Relaxed structures from a DFT study of an O vacancy holding one H in amorphous In-Zn oxide (In:Zn = 5:1)

They can include metastable forms and reference structures, such as a clean host or a free molecule. Learned potentials proposed many of the starting structures, and made any amorphous part.

A periodic cell (HIn60O101Zn12, charge +1), relaxed in r2SCAN:
174
Lattice="13.2354 0 0 0 13.2354 0 0 0 13.2354" pbc="T T T"
O 3.292 4.314 0.197
In 6.823 6.225 0.405
O 0.81 11.78 0.626
In 7.558 13.158 0.579
O 8.348 1.901 0.666
O 11.64 10.355 0.73
In 12.913 3.163 0.815
O 4.763 6.942 0.774
O 9.12 8.7 0.886
O 6.6 4.169 1.117
O 5.52 12.889 1.056
O 11.062 6.238 1.236
In 4.17 8.953 1.208
O 0.066 1.107 1.252
In 11.196 8.352 1.28
O 1.929 9.171 1.298
Zn 4.804 3.507 1.407
H 1.531 6.276 1.442
O 3.413 2.041 1.49
In 12.087 12.381 1.478
O 6.332 9.405 1.808
O 3.933 10.949 1.804
Zn 2.356 4.77 1.89
In 1.895 11.205 2.435
O 7.747 12.103 2.412
O 10.411 13.177 2.357
In 7.719 2.962 2.451
O 0.908 3.679 2.507
O 7.023 6.699 2.514
O 11.4 3.464 2.718
In 8.149 8.51 2.657
In 4.406 0.707 2.78
In 1.57 1.609 2.794
O 4.07 4.723 2.839
In 1.415 7.734 2.768
In 5.896 11.216 2.878
In 10.41 5.387 2.95
O 12.52 8.17 3.045
O 2.53 13.03 3.049
In 5.007 6.513 3.064
O 3.574 7.991 3.176
O 13.122 11.864 3.278
O 5.845 2.31 3.368
In 10.717 1.638 3.464
O 8.646 4.501 3.483
O 8.643 1.679 3.829
O 9.562 7.274 3.778
In 9.294 12.114 3.841
O 10.487 10.41 3.947
O 12.971 1.592 3.997
O 1.482 9.629 3.98
In 12.549 10.043 4.166
O 3.077 2.086 4.305
O 7.847 9.688 4.313
O 5.38 12.817 4.322
Zn 4.345 3.506 4.376
In 12.828 3.652 4.418
O 1.158 6.33 4.369
In 7.912 6.06 4.634
O 5.098 10.109 4.577
In 6.938 0.971 4.817
O 11.442 5.274 4.814
O 5.918 6.728 5.029
In 3.25 9.218 4.954
O 10.757 0.2 5.134
In 12.535 6.992 5.085
In 12.841 13.076 5.119
In 9.65 9.091 5.364
O 8.032 12.539 5.487
In 6.42 8.743 5.592
O 3.793 4.792 5.702
O 11.731 8.722 5.803
Zn 2.326 1.951 6.037
O 13.064 11.126 5.968
Zn 5.041 11.541 5.995
O 0.891 3.513 6.145
O 8.297 7.708 6.141
O 11.305 2.933 6.171
In 1.852 5.437 6.195
O 1.226 0.398 6.316
Zn 10.152 4.463 6.341
O 6.412 2.264 6.375
O 8.189 4.908 6.403
O 3.9 8.029 6.523
O 3.197 10.698 6.565
In 10.209 1.194 6.914
In 4.779 6.125 6.939
O 0.13 6.424 6.944
O 6.539 10.094 7.088
In 1.58 11.83 7.166
O 9.829 10.303 7.263
In 7.926 11.66 7.396
In 11.983 10.049 7.471
O 5.594 12.517 7.62
O 3.348 1.986 7.718
In 5.259 1.284 7.774
In 12.854 2.757 7.772
In 7.244 3.587 7.838
O 12.056 0.818 7.883
O 10.311 5.681 7.906
In 8.387 6.628 7.883
Zn 3.611 9.269 7.984
O 8.995 0.04 8.126
O 2.806 5.712 8.082
O 6.218 7.144 8.132
O 9.233 2.818 8.18
O 5.305 4.478 8.426
In 12.131 6.342 8.577
O 0.029 11.299 8.575
O 11.512 8.507 8.878
Zn 6.625 9.14 8.853
In 3.297 3.764 8.989
O 2.762 12.238 9.018
O 1.21 2.698 9.196
O 6.596 1.876 9.294
O 12.143 4.138 9.314
O 7.928 5.121 9.35
Zn 4.76 11.761 9.271
O 8.364 8.063 9.443
O 2.272 8.979 9.415
O 4.875 9.828 9.403
In 9.641 9.76 9.401
O 7.762 10.821 9.441
In 8.663 1.329 9.739
In 9.957 4.254 9.666
In 11.874 12.968 9.688
In 2.221 0.902 9.76
In 2.179 6.853 9.805
In 6.021 5.921 9.902
O 0.13 6.687 10.208
In 1.376 10.916 10.162
O 10.597 11.428 10.232
O 10.702 1.291 10.407
O 3.765 2.151 10.4
O 4.333 7.057 10.466
O 0.558 13.07 10.642
O 2.452 4.85 10.671
Zn 5.589 1.224 10.919
In 0.5 3.958 10.859
O 10.604 6.046 10.852
In 12.121 8.256 10.947
Zn 7.405 11.958 10.929
O 5.436 12.482 10.986
O 8.881 3.078 11.134
In 3.856 9.049 11.095
O 13.008 10.119 11.227
In 8.897 7.209 11.365
O 10.153 8.961 11.454
O 8.06 0.445 11.622
O 5.896 5.138 11.832
O 2.591 10.591 11.874
O 2.322 7.404 12.076
O 7.073 7.776 12.156
O 2.913 0.261 12.269
O 1.084 2.46 12.292
In 3.856 5.904 12.273
In 10.459 11.003 12.299
In 10.035 1.447 12.409
In 7.257 3.447 12.406
O 5.545 2.237 12.54
In 3.338 2.35 12.557
O 5.084 9.882 12.633
In 0.845 0.321 12.676
O 13.028 4.909 12.662
O 8.25 11.283 12.667
In 10.757 5.104 12.763
O 8.632 5.486 12.753
In 4.209 11.924 12.832
O 11.231 12.938 12.805
Zn 0.785 6.548 12.894
O 12.72 7.982 13.002
In 0.682 9.84 13.038
O 11.086 3.093 13.086
In 7.222 9.571 13.141

A periodic cell (HIn60O101Zn12, charge +1), relaxed in HSE06:
174
Lattice="13.2354 0 0 0 13.2354 0 0 0 13.2354" pbc="T T T"
O 3.295 4.323 0.174
In 6.827 6.226 0.397
O 0.804 11.77 0.62
In 7.55 13.147 0.577
O 8.331 1.877 0.674
O 11.636 10.353 0.709
In 12.92 3.14 0.785
O 4.77 6.955 0.762
O 9.145 8.73 0.924
O 5.522 12.883 1.044
O 6.607 4.167 1.097
O 0.069 1.095 1.227
In 4.174 8.956 1.206
O 11.043 6.232 1.252
In 11.211 8.349 1.275
O 1.937 9.172 1.287
Zn 4.803 3.532 1.404
O 3.418 2.067 1.487
H 1.52 6.295 1.474
In 12.081 12.371 1.465
O 6.336 9.412 1.818
O 3.937 10.943 1.798
Zn 2.35 4.754 1.875
In 7.706 2.966 2.444
In 1.902 11.212 2.424
O 7.744 12.088 2.402
O 10.439 13.133 2.422
O 0.883 3.667 2.478
O 7.011 6.705 2.49
In 8.148 8.488 2.661
In 4.405 0.727 2.764
In 1.565 1.617 2.787
O 11.365 3.438 2.778
O 4.07 4.75 2.83
In 1.425 7.757 2.773
In 5.883 11.228 2.861
In 10.404 5.371 2.965
O 12.532 8.188 3.037
O 2.534 13.048 2.989
In 5.012 6.53 3.057
O 3.59 8.004 3.164
O 13.124 11.845 3.26
O 5.842 2.311 3.355
In 10.686 1.613 3.48
O 8.618 4.519 3.46
O 8.621 1.685 3.811
O 9.544 7.251 3.795
In 9.277 12.072 3.84
O 12.98 1.576 3.986
O 1.511 9.654 3.968
O 10.501 10.41 3.998
In 12.559 10.035 4.164
O 3.058 2.088 4.298
O 7.878 9.659 4.314
O 5.383 12.831 4.29
Zn 4.303 3.524 4.362
In 12.786 3.607 4.446
O 1.196 6.419 4.42
In 7.912 6.056 4.648
O 5.115 10.117 4.577
In 6.941 0.968 4.804
O 11.461 5.279 4.809
In 3.269 9.222 4.943
O 5.936 6.749 5.015
In 12.556 6.983 5.106
In 12.834 13.056 5.081
O 10.769 0.234 5.174
In 9.667 9.063 5.369
O 8.028 12.528 5.471
In 6.443 8.757 5.584
O 3.784 4.823 5.697
O 11.746 8.707 5.805
Zn 2.3 1.935 6.034
O 13.049 11.122 5.957
Zn 5.044 11.549 5.986
O 0.877 3.517 6.142
O 11.317 2.946 6.215
In 1.845 5.434 6.207
O 8.305 7.707 6.161
O 1.208 0.369 6.287
O 6.443 2.248 6.375
Zn 10.168 4.483 6.369
O 8.201 4.909 6.408
O 3.912 8.038 6.507
O 3.185 10.696 6.554
In 4.771 6.141 6.931
In 10.245 1.198 6.96
O 0.105 6.372 6.963
O 6.57 10.106 7.074
In 1.568 11.819 7.149
O 9.846 10.296 7.27
In 7.964 11.657 7.382
In 11.987 10.047 7.464
O 5.565 12.534 7.605
O 3.361 2.007 7.698
In 5.261 1.297 7.754
In 12.851 2.782 7.794
In 7.252 3.582 7.832
O 10.306 5.69 7.939
In 8.378 6.626 7.894
O 12.063 0.848 7.962
Zn 3.611 9.267 7.972
O 8.984 0.058 8.121
O 2.807 5.719 8.083
O 6.213 7.131 8.132
O 9.235 2.822 8.207
O 5.298 4.473 8.412
In 12.125 6.341 8.602
O 0.057 11.265 8.56
Zn 6.641 9.156 8.838
O 11.513 8.518 8.88
In 3.297 3.761 8.982
O 2.739 12.255 9.006
O 1.21 2.695 9.186
O 6.588 1.874 9.277
O 12.146 4.14 9.338
O 7.909 5.113 9.336
Zn 4.744 11.767 9.251
O 8.373 8.062 9.447
O 2.296 8.966 9.419
O 4.883 9.833 9.39
In 9.653 9.759 9.404
O 7.793 10.828 9.425
In 2.198 0.906 9.742
In 8.65 1.331 9.748
In 9.941 4.26 9.68
In 11.87 12.98 9.742
In 2.18 6.849 9.817
In 6.002 5.902 9.881
In 1.398 10.907 10.147
O 0.126 6.728 10.204
O 10.636 11.405 10.255
O 10.67 1.273 10.446
O 3.734 2.137 10.393
O 4.339 7.058 10.474
O 2.44 4.843 10.646
O 0.561 13.074 10.663
Zn 5.581 1.216 10.905
In 0.513 3.941 10.858
O 10.581 6.013 10.869
In 12.132 8.296 10.938
Zn 7.385 11.949 10.921
O 5.423 12.472 10.974
O 8.862 3.082 11.145
In 3.875 9.053 11.076
O 13.063 10.111 11.223
In 8.905 7.212 11.365
O 10.161 8.954 11.451
O 8.034 0.44 11.613
O 5.902 5.157 11.821
O 2.616 10.593 11.85
O 2.32 7.377 12.066
O 7.111 7.789 12.188
O 2.947 0.26 12.315
O 1.095 2.45 12.284
In 3.867 5.92 12.28
In 10.417 11 12.319
In 10.003 1.46 12.429
In 7.238 3.46 12.394
O 5.537 2.26 12.504
In 3.35 2.354 12.553
O 13.019 4.887 12.647
O 5.085 9.87 12.634
In 0.903 0.308 12.691
O 8.224 11.271 12.662
In 10.745 5.099 12.781
O 8.633 5.501 12.754
In 4.226 11.911 12.823
Zn 0.761 6.542 12.864
O 11.124 12.929 12.856
O 12.714 7.989 12.992
In 0.694 9.837 13.037
O 11.065 3.095 13.129
In 7.221 9.568 13.168

A periodic cell (HIn60O101Zn12, charge -1), relaxed in r2SCAN:
174
Lattice="13.2354 0 0 0 13.2354 0 0 0 13.2354" pbc="T T T"
O 10.973 3.024 0.021
O 3.279 4.351 0.22
Zn 0.635 6.355 0.19
In 6.821 6.214 0.404
O 0.761 11.744 0.443
In 7.612 13.135 0.607
O 8.307 1.892 0.677
In 12.9 3.087 0.769
O 4.843 6.894 0.826
O 11.387 10.408 0.836
O 9.054 8.61 0.852
O 6.587 4.158 1.141
In 4.232 8.959 1.121
O 5.585 12.886 1.132
O 0.138 1.049 1.239
O 10.968 6.255 1.212
In 11.197 8.37 1.248
Zn 4.757 3.615 1.423
In 12.102 12.353 1.433
O 3.488 2.07 1.513
O 3.877 10.954 1.625
O 6.321 9.425 1.771
Zn 2.266 4.976 1.884
O 1.335 9.456 1.862
In 1.882 11.42 2.227
O 10.537 0.03 2.409
O 0.958 3.644 2.358
O 7.835 12.066 2.421
In 7.765 2.995 2.459
O 7.011 6.695 2.53
In 1.306 7.48 2.642
In 8.114 8.512 2.65
In 4.478 0.76 2.797
In 1.636 1.666 2.768
O 11.469 3.571 2.783
O 4.001 4.772 2.871
In 5.927 11.225 2.853
In 10.486 5.509 3.04
In 4.976 6.552 3.048
O 3.529 8.047 3.075
O 12.333 8.024 3.064
O 2.587 13.074 3.097
O 13.186 11.781 3.255
O 5.903 2.343 3.426
In 10.809 1.74 3.545
O 8.706 4.538 3.478
O 8.706 1.705 3.832
O 9.485 7.315 3.82
In 9.397 12.161 3.838
O 13.047 1.668 4.016
O 10.525 10.423 4.021
In 12.601 9.906 4.093
O 3.114 2.105 4.324
In 12.997 3.837 4.317
O 7.784 9.683 4.306
O 5.445 12.821 4.304
Zn 4.387 3.526 4.366
O 0.964 5.7 4.357
O 4.992 10.119 4.503
In 7.884 6.058 4.631
O 1.152 8.608 4.601
In 7.003 0.989 4.825
O 11.438 5.375 4.925
In 3.14 9.121 4.905
O 5.894 6.696 5.013
In 12.889 13.052 5.025
O 10.824 0.213 5.146
In 12.732 7.043 5.161
In 9.618 9.053 5.348
O 8.121 12.582 5.493
In 6.321 8.755 5.574
O 3.848 4.739 5.748
O 11.651 8.645 5.858
O 13.088 11.071 5.888
Zn 4.999 11.522 5.944
Zn 2.287 1.919 6.018
O 11.223 2.937 6.202
O 0.878 3.42 6.199
In 1.872 5.288 6.225
O 8.203 7.734 6.173
O 1.241 0.337 6.273
Zn 10.172 4.546 6.311
O 6.448 2.281 6.378
O 8.162 4.932 6.426
O 4.12 8.103 6.475
O 3.148 10.644 6.479
In 10.207 1.194 6.917
In 4.825 6.128 6.935
O 0.258 6.443 7.044
O 6.548 10.128 7.055
In 1.546 11.766 7.12
O 9.829 10.302 7.278
In 11.984 10.018 7.415
In 7.975 11.644 7.373
O 5.55 12.52 7.552
In 5.263 1.285 7.723
O 3.337 1.972 7.708
In 12.786 2.79 7.769
O 12.057 0.826 7.897
In 7.239 3.61 7.873
O 10.284 5.718 7.931
In 8.344 6.641 7.903
Zn 3.638 9.279 7.946
O 2.897 5.752 8.014
O 9.004 0.042 8.141
O 9.205 2.83 8.228
O 6.171 7.159 8.251
O 5.308 4.489 8.463
O 0.007 11.27 8.543
In 12.114 6.385 8.572
Zn 6.666 9.178 8.831
O 11.56 8.524 8.929
O 2.748 12.258 8.921
In 3.314 3.763 8.979
O 1.175 2.748 9.158
Zn 4.732 11.798 9.229
O 6.579 1.883 9.262
O 12.115 4.177 9.316
O 4.901 9.863 9.347
O 7.895 5.159 9.398
O 8.396 8.092 9.441
O 2.298 8.982 9.384
In 9.698 9.753 9.415
O 7.806 10.831 9.439
In 2.181 0.947 9.579
In 2.172 6.861 9.64
In 8.65 1.345 9.746
In 9.934 4.283 9.675
In 11.864 12.995 9.689
In 5.94 5.949 9.992
In 1.37 10.954 10.131
O 0.169 6.677 10.189
O 10.684 11.395 10.255
O 10.697 1.313 10.413
O 3.707 2.135 10.383
O 2.432 4.873 10.551
O 4.155 7.094 10.586
O 0.583 13.101 10.57
Zn 5.534 1.271 10.859
In 0.493 4.055 10.852
O 10.594 6.021 10.899
Zn 7.387 11.963 10.925
O 5.451 12.546 10.903
In 12.194 8.228 11.026
In 3.957 9.193 11.109
O 8.867 3.087 11.153
O 13.203 10.011 11.32
In 8.905 7.2 11.357
O 10.203 8.935 11.48
O 8.084 0.441 11.617
O 2.732 10.848 11.71
O 5.801 5.151 11.876
O 7.057 7.755 12.099
O 1.062 2.487 12.254
H 1.792 6.357 12.265
In 10.452 11.012 12.313
O 2.967 0.337 12.419
In 10.004 1.429 12.412
In 7.218 3.461 12.406
In 3.675 6.086 12.417
O 5.529 2.245 12.488
O 5.299 10.073 12.53
In 0.889 0.322 12.609
In 3.333 2.411 12.558
O 12.868 4.832 12.678
O 8.572 5.44 12.729
O 8.28 11.302 12.656
In 10.668 5.022 12.812
O 2.892 8.402 12.825
In 4.296 12.002 12.804
O 11.228 12.954 12.784
In 1.099 9.658 13.024
O 12.808 7.96 13.072
In 7.286 9.556 13.105

A periodic cell (HIn60O101Zn12, charge -1), relaxed in HSE06:
174
Lattice="13.2354 0 0 0 13.2354 0 0 0 13.2354" pbc="T T T"
O 10.975 3.032 0.033
Zn 0.612 6.36 0.147
O 3.28 4.367 0.199
In 6.83 6.218 0.404
O 0.757 11.738 0.431
In 7.614 13.124 0.614
O 8.303 1.866 0.693
In 12.917 3.063 0.722
O 4.854 6.909 0.824
O 11.394 10.406 0.816
O 9.076 8.651 0.895
O 6.6 4.155 1.124
In 4.235 8.968 1.122
O 5.593 12.886 1.12
O 0.145 1.04 1.212
O 10.969 6.249 1.237
In 11.205 8.371 1.248
Zn 4.758 3.644 1.407
In 12.099 12.345 1.418
O 3.493 2.099 1.512
O 3.886 10.956 1.62
O 6.322 9.435 1.786
O 1.383 9.462 1.832
Zn 2.267 4.968 1.896
In 1.888 11.429 2.202
O 0.933 3.636 2.325
O 7.835 12.057 2.423
In 7.75 2.989 2.456
O 7.007 6.703 2.514
O 10.579 13.228 2.476
In 1.315 7.508 2.631
In 8.112 8.496 2.662
In 4.481 0.776 2.77
In 1.632 1.675 2.758
O 11.435 3.552 2.836
In 5.917 11.236 2.845
O 4.019 4.795 2.862
In 10.46 5.482 3.048
In 4.989 6.569 3.047
O 2.593 13.093 3.035
O 3.556 8.059 3.075
O 12.346 8.058 3.056
O 13.2 11.761 3.24
O 5.901 2.336 3.419
O 8.665 4.548 3.466
In 10.793 1.723 3.565
O 8.694 1.703 3.816
O 9.471 7.292 3.834
In 9.391 12.137 3.847
O 13.053 1.665 4.008
In 12.599 9.907 4.104
O 10.527 10.423 4.061
O 3.085 2.113 4.318
In 12.987 3.829 4.31
O 7.807 9.65 4.319
O 5.445 12.835 4.271
Zn 4.345 3.538 4.354
O 0.946 5.672 4.367
O 5.007 10.126 4.512
O 1.174 8.604 4.584
In 7.883 6.055 4.651
In 7.006 0.985 4.814
O 11.43 5.378 4.92
In 3.16 9.112 4.906
O 5.91 6.715 5.008
In 12.881 13.04 4.989
In 12.736 7.032 5.146
O 10.834 0.238 5.182
In 9.632 9.022 5.35
O 8.112 12.569 5.481
In 6.339 8.768 5.583
O 3.83 4.779 5.732
O 11.664 8.631 5.856
O 13.066 11.072 5.878
Zn 4.989 11.537 5.93
Zn 2.256 1.908 6.016
O 1.228 0.306 6.24
O 0.857 3.416 6.206
In 1.852 5.274 6.234
O 8.214 7.731 6.196
O 11.22 2.942 6.265
Zn 10.188 4.565 6.333
O 6.471 2.264 6.379
O 8.169 4.934 6.436
O 4.139 8.111 6.47
O 3.127 10.632 6.469
In 4.81 6.136 6.93
In 10.239 1.193 6.962
O 0.233 6.426 7.033
O 6.582 10.139 7.057
In 1.533 11.753 7.101
O 9.847 10.295 7.288
In 11.987 10.01 7.409
In 8.024 11.632 7.361
O 5.493 12.537 7.536
In 5.261 1.296 7.706
O 3.342 1.988 7.695
In 12.778 2.8 7.787
In 7.244 3.604 7.869
In 8.337 6.637 7.918
Zn 3.642 9.279 7.945
O 12.062 0.836 7.968
O 10.282 5.727 7.963
O 2.886 5.755 8.01
O 8.986 0.061 8.135
O 9.197 2.833 8.264
O 6.162 7.138 8.25
O 5.293 4.476 8.452
O 0.045 11.217 8.523
In 12.115 6.392 8.575
Zn 6.682 9.194 8.831
O 11.552 8.532 8.927
O 2.724 12.269 8.908
In 3.305 3.754 8.975
O 6.566 1.88 9.248
O 1.165 2.727 9.151
Zn 4.718 11.801 9.217
O 12.119 4.181 9.332
O 4.91 9.864 9.349
O 7.877 5.148 9.385
O 8.399 8.09 9.449
O 2.325 8.963 9.394
In 9.709 9.751 9.422
O 7.839 10.84 9.433
In 2.163 0.943 9.56
In 9.921 4.289 9.688
In 2.173 6.85 9.651
In 11.854 13.011 9.748
In 8.636 1.349 9.756
In 5.92 5.921 9.969
In 1.392 10.945 10.114
O 0.163 6.726 10.17
O 10.721 11.376 10.279
O 10.667 1.303 10.447
O 3.675 2.121 10.38
O 2.397 4.861 10.515
O 4.153 7.08 10.598
O 0.585 13.096 10.586
In 0.492 4.028 10.843
Zn 5.524 1.269 10.85
O 10.569 5.992 10.917
Zn 7.373 11.96 10.921
O 5.441 12.543 10.896
In 12.202 8.265 11.013
In 3.966 9.191 11.103
O 8.849 3.093 11.167
O 0.021 9.997 11.309
In 8.912 7.203 11.362
O 10.208 8.931 11.476
O 8.066 0.44 11.61
O 2.754 10.854 11.689
O 5.825 5.177 11.867
O 7.1 7.772 12.145
O 1.073 2.474 12.242
H 1.811 6.369 12.238
In 10.414 11.015 12.331
In 9.972 1.45 12.43
In 7.205 3.486 12.393
In 3.686 6.118 12.439
O 3.002 0.339 12.469
O 5.521 2.282 12.454
O 5.304 10.064 12.531
In 0.946 0.308 12.615
In 3.342 2.418 12.556
O 12.869 4.815 12.657
O 8.582 5.456 12.745
O 8.259 11.298 12.66
In 10.668 5.027 12.831
O 2.912 8.414 12.818
In 4.314 11.989 12.797
O 11.13 12.952 12.833
In 1.118 9.653 13.013
O 12.795 7.971 13.058
In 7.286 9.561 13.139

A periodic cell (HIn60O101Zn12, charge +1), relaxed in r2SCAN:
174
Lattice="13.2354 0 0 0 13.2354 0 0 0 13.2354" pbc="T T T"
O 10.981 3.033 0.026
O 3.264 4.369 0.202
In 6.846 6.234 0.417
O 0.748 11.874 0.514
In 7.57 13.142 0.587
O 8.294 1.9 0.671
Zn 0.103 6.267 0.685
O 11.626 10.369 0.735
In 12.889 3.104 0.8
O 4.837 6.923 0.789
O 9.082 8.671 0.864
O 6.595 4.178 1.122
In 4.059 8.918 1.101
O 5.549 12.87 1.089
O 0.117 1.093 1.244
O 11.236 6.193 1.231
In 11.113 8.378 1.321
Zn 4.772 3.608 1.432
O 3.481 2.084 1.509
In 12.092 12.454 1.485
O 1.667 9.366 1.552
O 3.919 10.93 1.669
Zn 2.277 4.961 1.846
O 6.299 9.406 1.771
In 1.93 11.385 2.228
O 0.964 3.662 2.38
O 7.817 12.083 2.404
O 10.529 0.069 2.466
In 7.769 2.994 2.455
O 7.029 6.704 2.525
In 8.09 8.547 2.646
In 1.338 7.529 2.687
In 4.486 0.75 2.773
In 1.642 1.671 2.785
O 11.488 3.563 2.802
O 4.001 4.791 2.843
In 5.917 11.208 2.845
In 10.51 5.485 3.036
In 4.996 6.56 3.033
O 12.392 8.136 3.011
O 3.503 8.008 3.086
O 2.596 13.077 3.061
O 0.004 11.758 3.244
O 5.895 2.349 3.396
O 8.72 4.552 3.442
In 10.804 1.767 3.635
O 9.538 7.335 3.725
In 9.364 12.186 3.848
O 8.697 1.725 3.855
O 13.066 1.668 4.029
O 10.512 10.444 3.958
In 12.576 9.963 4.157
O 3.116 2.109 4.328
Zn 4.383 3.532 4.342
In 13.023 3.848 4.329
O 0.991 5.776 4.334
O 7.8 9.713 4.306
O 5.446 12.817 4.292
O 1.176 8.722 4.533
O 5.008 10.102 4.517
In 7.918 6.075 4.604
In 6.985 1 4.827
O 11.475 5.397 4.92
In 3.165 9.139 4.928
O 5.919 6.722 4.997
In 12.918 13.074 5.058
O 10.843 0.205 5.183
In 12.746 7.07 5.163
In 9.637 9.095 5.329
O 8.109 12.598 5.501
In 6.357 8.757 5.574
O 3.868 4.768 5.711
O 11.678 8.685 5.835
O 13.09 11.109 5.928
Zn 5.023 11.535 5.944
Zn 2.327 1.928 6.039
O 8.267 7.727 6.115
O 11.255 2.937 6.178
O 0.901 3.454 6.196
In 1.908 5.313 6.206
O 1.262 0.359 6.318
Zn 10.197 4.538 6.298
O 6.446 2.293 6.382
O 8.202 4.939 6.399
O 4.061 8.065 6.493
O 3.166 10.669 6.496
In 10.237 1.204 6.945
In 4.856 6.121 6.915
O 0.326 6.508 7.032
O 6.562 10.134 7.044
In 1.567 11.785 7.167
O 9.848 10.305 7.272
In 12.001 10.026 7.448
In 7.979 11.665 7.38
O 5.568 12.53 7.564
In 5.28 1.298 7.745
O 3.348 1.973 7.746
In 12.835 2.812 7.78
In 7.272 3.617 7.848
O 12.09 0.865 7.933
O 10.335 5.715 7.911
In 8.411 6.659 7.864
Zn 3.661 9.304 7.93
O 2.906 5.678 8.038
O 9.03 0.046 8.158
O 9.23 2.834 8.232
O 6.236 7.172 8.163
O 5.346 4.499 8.454
In 12.172 6.37 8.544
O 0.027 11.273 8.578
Zn 6.677 9.181 8.812
O 11.568 8.489 8.911
In 3.351 3.782 9.033
O 2.752 12.254 8.991
O 1.237 2.831 9.197
Zn 4.748 11.808 9.229
O 6.592 1.881 9.293
O 12.144 4.192 9.321
O 4.915 9.873 9.335
O 7.955 5.175 9.364
O 8.409 8.091 9.428
O 2.312 8.985 9.384
In 9.699 9.765 9.406
O 7.803 10.833 9.428
In 2.195 0.969 9.6
In 2.214 6.877 9.59
In 9.967 4.296 9.659
In 11.859 12.996 9.695
In 8.663 1.357 9.756
In 6.036 5.979 9.922
O 0.226 6.637 10.195
In 1.363 10.953 10.196
O 10.638 11.426 10.258
O 10.698 1.308 10.449
O 3.724 2.162 10.414
O 4.262 7.093 10.488
O 0.576 13.117 10.593
O 2.496 4.989 10.693
Zn 5.553 1.236 10.891
In 0.532 4.12 10.873
O 10.636 6.065 10.904
Zn 7.399 11.971 10.903
In 12.152 8.141 10.997
In 3.9 9.147 11.025
O 5.438 12.497 10.952
O 8.894 3.127 11.174
O 13.072 10.005 11.235
In 8.917 7.227 11.355
O 10.196 8.955 11.475
O 8.056 0.448 11.624
O 5.894 5.146 11.82
O 2.645 10.678 11.829
O 7.066 7.757 12.101
O 1.084 2.531 12.269
In 3.881 5.923 12.277
In 10.401 11.002 12.311
O 2.953 0.306 12.377
In 9.99 1.436 12.434
In 7.228 3.432 12.414
O 5.527 2.242 12.51
In 0.885 0.403 12.608
In 3.343 2.386 12.577
O 2.773 7.828 12.577
O 5.112 9.898 12.587
O 8.222 11.267 12.648
O 12.899 4.855 12.689
H 1.819 7.773 12.719
In 10.666 5.006 12.781
O 8.637 5.528 12.783
In 4.237 11.94 12.804
O 11.127 12.92 12.858
O 12.759 7.929 13.057
In 7.181 9.553 13.1
In 0.464 9.894 13.164
